Relaxed structures: F-43m CdS(110) on F-43m AlAs(110)

1 cell of CdS(110) on 1 of AlAs(110), with [1-10] along [1-10]; the film is strained by −3.3% and −3.3% in the plane and +3.7% along its normal. The learned potential PET-MAD placed the film on the substrate, for up to three pairs of terminations. DFT then relaxed up to 6 Å on each side of the interface, with the rest of the substrate held and the rest of the film rigid, and the same atoms of each slab alone.

The interface (9 Al, 9 As, 11 Cd and 11 S atoms), relaxed in r2SCAN+rVV10:
40
Lattice="4.0073 0 0 0 5.6672 0 0 0 53.76" pbc="T T F"
As 2 4.08 6.944
Al 4.004 5.238 7.623
Al 2.004 2.849 9.066
As 4.007 1.425 9.179
As 2.005 4.222 11.142
Al 0.002 5.653 11.182
As 0 1.417 13.165
Al 2.004 2.834 13.165
Al 0 0 15.169
As 2.004 4.25 15.169
As 0 1.417 17.172
Al 2.004 2.834 17.172
Al 4.006 0.007 19.185
As 2.003 4.258 19.158
Al 2.003 2.837 21.146
As 4.006 1.424 21.202
As 2.002 4.256 23.116
Al 4.005 5.616 23.169
Cd 2.002 2.657 25.116
S 4.006 1.068 25.175
Cd 4.002 5.343 27.311
S 1.999 3.839 27.356
S 4 1.003 29.46
Cd 1.997 2.514 29.486
S 1.996 3.85 31.615
Cd 4 5.365 31.616
S 3.999 1.016 33.765
Cd 1.996 2.531 33.766
S 1.996 3.85 35.914
Cd 4 5.365 35.916
S 3.999 1.016 38.064
Cd 1.996 2.531 38.066
S 1.996 3.85 40.214
Cd 4 5.365 40.215
Cd 1.996 2.486 42.307
S 4 0.971 42.393
S 1.996 3.855 44.427
Cd 4 5.366 44.625
Cd 1.997 2.1 46.151
S 4.001 0.88 46.832

The strained slab of F-43m CdS(110) alone (11 Cd and 11 S atoms), relaxed in r2SCAN+rVV10:
22
Lattice="4.0073 0 0 0 5.6672 0 0 0 35.84" pbc="T T F"
S 3.999 0.882 7.004
Cd 1.994 2.105 7.683
Cd 3.998 5.371 9.21
S 1.994 3.859 9.408
S 3.997 0.978 11.437
Cd 1.994 2.492 11.524
S 1.993 3.859 13.619
Cd 3.997 5.374 13.62
S 3.997 1.025 15.769
Cd 1.994 2.54 15.77
S 1.993 3.859 17.919
Cd 3.997 5.374 17.92
S 3.997 1.025 20.068
Cd 1.994 2.54 20.07
S 1.993 3.859 22.218
Cd 3.997 5.374 22.219
Cd 1.994 2.495 24.312
S 3.998 0.98 24.398
S 1.994 3.864 26.431
Cd 3.998 5.375 26.629
Cd 1.995 2.11 28.155
S 3.998 0.889 28.836
